Relaxed crystal structures

AgSb2Te3Cl (P21/m), relaxed in r2SCAN+rVV10:
{"group": "P2_1/m", "cell": {"a": 8.442, "b": 4.221, "c": 11.806, "beta": 105.67}, "sites": [["Ag", "2e", 0.0409, 0.25, 0.4241], ["Sb", "2e", 0.1966, 0.25, 0.9518], ["Sb", "2e", 0.5345, 0.25, 0.3455], ["Te", "2e", 0.0445, 0.25, 0.1507], ["Te", "2e", 0.2071, 0.25, 0.6716], ["Te", "2e", 0.6916, 0.25, 0.5895], ["Cl", "2e", 0.6104, 0.25, 0.9071]]}

Rb3SbTe3 (P213), relaxed in r2SCAN+rVV10:
{"group": "P2_13", "cell": {"a": 10.686}, "sites": [["Sb", "4a", 0.28, 0.28, 0.28], ["Rb", "4a", 0.575, 0.575, 0.575], ["Rb", "4a", 0.0667, 0.0667, 0.0667], ["Rb", "4a", 0.824, 0.824, 0.824], ["Te", "12b", 0.032, 0.2516, 0.3606]]}

Tl3SbTe3 (P213), relaxed in r2SCAN+rVV10:
{"group": "P2_13", "cell": {"a": 9.893}, "sites": [["Sb", "4a", 0.2986, 0.2986, 0.2986], ["Tl", "4a", 0.5992, 0.5992, 0.5992], ["Tl", "4a", 0.0572, 0.0572, 0.0572], ["Tl", "4a", 0.8151, 0.8151, 0.8151], ["Te", "12b", 0.0374, 0.2334, 0.3921]]}

Nb3Sb2Te5 (I-43m), relaxed in r2SCAN+rVV10:
{"group": "I-43m", "cell": {"a": 9.853}, "sites": [["Nb", "12e", 0.3429, 0, 0], ["Te", "12d", 0.25, 0.5, 0], ["Sb", "8c", 0.1661, 0.1661, 0.1661], ["Te", "8c", 0.8369, 0.8369, 0.8369]]}

Nb3Sb2Te5 (Pn-3m), relaxed in r2SCAN+rVV10:
{"group": "Pn-3m", "origin": 1, "cell": {"a": 9.856}, "sites": [["Nb", "12g", 0.3422, 0, 0], ["Te", "12f", 0.25, 0, 0.5], ["Sb", "8e", 0.1674, 0.1674, 0.1674], ["Te", "8e", 0.8394, 0.8394, 0.8394]]}

Na2CuSbTe3 (P213), relaxed in r2SCAN+rVV10:
{"group": "P2_13", "cell": {"a": 9.439}, "sites": [["Sb", "4a", 0.2872, 0.2872, 0.2872], ["Cu", "4a", 0.4495, 0.4495, 0.4495], ["Na", "4a", 0.0705, 0.0705, 0.0705], ["Na", "4a", 0.8395, 0.8395, 0.8395], ["Te", "12b", 0.0023, 0.2435, 0.3673]]}

K2AgSbTe3 (P213), relaxed in r2SCAN+rVV10:
{"group": "P2_13", "cell": {"a": 10.089}, "sites": [["Sb", "4a", 0.2896, 0.2896, 0.2896], ["Ag", "4a", 0.483, 0.483, 0.483], ["K", "4a", 0.0711, 0.0711, 0.0711], ["K", "4a", 0.8158, 0.8158, 0.8158], ["Te", "12b", 0.028, 0.2438, 0.3719]]}

Na2LiSbTe3 (P213), relaxed in r2SCAN+rVV10:
{"group": "P2_13", "cell": {"a": 9.41}, "sites": [["Sb", "4a", 0.2901, 0.2901, 0.2901], ["Li", "4a", 0.5551, 0.5551, 0.5551], ["Na", "4a", 0.0672, 0.0672, 0.0672], ["Na", "4a", 0.8338, 0.8338, 0.8338], ["Te", "12b", 0.008, 0.2388, 0.3719]]}

NaTl2SbTe3 (P213), relaxed in r2SCAN+rVV10:
{"group": "P2_13", "cell": {"a": 9.814}, "sites": [["Sb", "4a", 0.2906, 0.2906, 0.2906], ["Na", "4a", 0.588, 0.588, 0.588], ["Tl", "4a", 0.0622, 0.0622, 0.0622], ["Tl", "4a", 0.8311, 0.8311, 0.8311], ["Te", "12b", 0.0204, 0.2363, 0.3714]]}

La3SbTe3 (R3c), relaxed in PBEsol:
{"group": "R3c", "cell": {"a": 13.457, "c": 8.276}, "sites": [["La", "18b", 0.8366, 0.0406, 0.4167], ["Sb", "6a", 0, 0, 0.158], ["Te", "18b", 0.8859, 0.2702, 0.6134]]}

La3SbTe3 (P213), relaxed in PBEsol:
{"group": "P2_13", "cell": {"a": 9.527}, "sites": [["La", "12b", 0.3713, 0.0007, 0.2534], ["Sb", "4a", 0.0797, 0.0797, 0.0797], ["Te", "4a", 0.33, 0.33, 0.33], ["Te", "4a", 0.5765, 0.5765, 0.5765], ["Te", "4a", 0.8272, 0.8272, 0.8272]]}

La3SbTe3 (P213), relaxed in r2SCAN+rVV10:
{"group": "P2_13", "cell": {"a": 9.66}, "sites": [["La", "12b", 0.37, 0.0006, 0.2541], ["Sb", "4a", 0.078, 0.078, 0.078], ["Te", "4a", 0.3283, 0.3283, 0.3283], ["Te", "4a", 0.5737, 0.5737, 0.5737], ["Te", "4a", 0.8253, 0.8253, 0.8253]]}

Nd3SbTe3 (P213), relaxed in PBEsol:
{"group": "P2_13", "cell": {"a": 9.377}, "sites": [["Nd", "12b", 0.3706, 0.0003, 0.2542], ["Sb", "4a", 0.0796, 0.0796, 0.0796], ["Te", "4a", 0.3298, 0.3298, 0.3298], ["Te", "4a", 0.5756, 0.5756, 0.5756], ["Te", "4a", 0.8273, 0.8273, 0.8273]]}

Nd3SbTe3 (P213), relaxed in r2SCAN+rVV10:
{"group": "P2_13", "cell": {"a": 9.497}, "sites": [["Nd", "12b", 0.3692, 0.0002, 0.2548], ["Sb", "4a", 0.0779, 0.0779, 0.0779], ["Te", "4a", 0.3277, 0.3277, 0.3277], ["Te", "4a", 0.5727, 0.5727, 0.5727], ["Te", "4a", 0.8251, 0.8251, 0.8251]]}
